Relaxed surfaces of Zn3PbLi2Cl12 (P-31m)

Miller indices refer to the conventional cell with roughly a = 6.3 Å, c = 11.8 Å. A slab's termination, or an adsorbate's site, needn't be the most stable one. Unless it was free, the lattice is the bulk crystal's, which may come from another functional.

A (0001) slab (12 Cl, 2 Li, 1 Pb and 3 Zn atoms), relaxed in r2SCAN+rVV10 with the first 6 atoms held:
18
Lattice="6.2597 0 0 -3.1298 5.4211 0 0 0 23.0687" pbc="T T F"
Cl 2.115 0 10.12
Cl -1.057 1.831 10.12
Cl 2.072 3.59 10.12
Cl 4.171 0 13.155
Cl 1.044 1.808 13.155
Cl -2.086 3.613 13.155
Cl 4.177 0 7.249
Cl 1.042 1.804 7.249
Cl -2.088 3.617 7.249
Pb 0 0 8.703
Li 3.13 1.807 8.671
Li 0 3.614 8.671
Zn 0 0 14.486
Zn 3.13 1.807 14.487
Zn 0 3.614 14.487
Cl 2.086 0 15.822
Cl -1.043 1.806 15.822
Cl 2.087 3.615 15.822

A (10-10) slab (36 Cl, 6 Li, 3 Pb and 9 Zn atoms), relaxed in r2SCAN+rVV10:
54
Lattice="6.2597 0 0 0 11.6839 0 0 0 28.9249" pbc="T T F"
Cl 4.297 4.495 7.096
Cl 1.963 7.188 7.096
Cl 1.836 1.114 7.224
Cl 4.424 10.57 7.224
Li 0 5.842 7.435
Zn 0 0 7.814
Pb 3.13 5.842 8.891
Zn 3.13 0 8.978
Cl 1.071 4.348 8.977
Cl 5.188 7.336 8.977
Cl 5.133 1.451 9.265
Cl 1.127 10.233 9.265
Cl 4.18 4.45 10.766
Li 0 5.842 10.831
Cl 2.08 7.234 10.766
Cl 2.056 1.318 10.891
Cl 4.204 10.366 10.891
Zn 0 0 11.014
Cl 1.041 4.406 12.638
Li 3.13 5.842 12.598
Cl 5.219 7.278 12.638
Zn 3.13 0 12.67
Cl 5.21 1.363 12.721
Cl 1.049 10.321 12.721
Zn 0 0 14.462
Cl 2.096 1.344 14.462
Cl 4.161 4.417 14.462
Pb 0 5.842 14.462
Cl 2.099 7.267 14.462
Cl 4.164 10.34 14.462
Cl 5.21 1.363 16.204
Cl 1.049 10.321 16.204
Zn 3.13 0 16.255
Cl 1.041 4.406 16.287
Li 3.13 5.842 16.327
Cl 5.219 7.278 16.287
Zn 0 0 17.911
Cl 2.056 1.318 18.034
Cl 4.204 10.366 18.034
Li 0 5.842 18.094
Cl 4.18 4.45 18.159
Cl 2.08 7.234 18.159
Cl 5.133 1.451 19.66
Cl 1.127 10.233 19.66
Zn 3.13 0 19.947
Cl 1.071 4.348 19.948
Cl 5.188 7.336 19.948
Pb 3.13 5.842 20.034
Zn 0 0 21.111
Li 0 5.842 21.49
Cl 1.836 1.114 21.701
Cl 4.424 10.57 21.701
Cl 4.297 4.495 21.829
Cl 1.963 7.188 21.829

A (0001) slab (24 Cl, 4 Li, 2 Pb and 6 Zn atoms), relaxed in r2SCAN+rVV10 with the first 18 atoms held:
36
Lattice="6.2597 0 0 -3.1298 5.4211 0 0 0 34.7526" pbc="T T F"
Cl 4.171 0 13.155
Cl 1.044 1.808 13.155
Cl -2.086 3.613 13.155
Zn 0 0 14.507
Zn 3.13 1.807 14.507
Zn 0 3.614 14.507
Cl 2.088 0 15.859
Cl -1.044 1.808 15.859
Cl 2.086 3.613 15.859
Cl 4.145 0 18.894
Cl 1.057 1.831 18.894
Cl -2.072 3.59 18.894
Pb 0 0 20.349
Li 3.13 1.807 20.349
Li 0 3.614 20.349
Cl 2.115 0 21.804
Cl -1.057 1.831 21.804
Cl 2.072 3.59 21.804
Cl 4.17 0 7.219
Cl 1.045 1.81 7.219
Cl -2.085 3.611 7.219
Pb 0 0 8.662
Li 3.13 1.807 8.651
Li 0 3.614 8.651
Cl 2.095 0 10.095
Cl -1.047 1.814 10.095
Cl 2.082 3.607 10.095
Cl 4.17 0 24.856
Cl 1.045 1.81 24.856
Cl -2.085 3.611 24.856
Zn 0 0 26.186
Zn 3.13 1.807 26.189
Zn 0 3.614 26.189
Cl 2.085 0 27.523
Cl -1.042 1.806 27.523
Cl 2.087 3.616 27.523
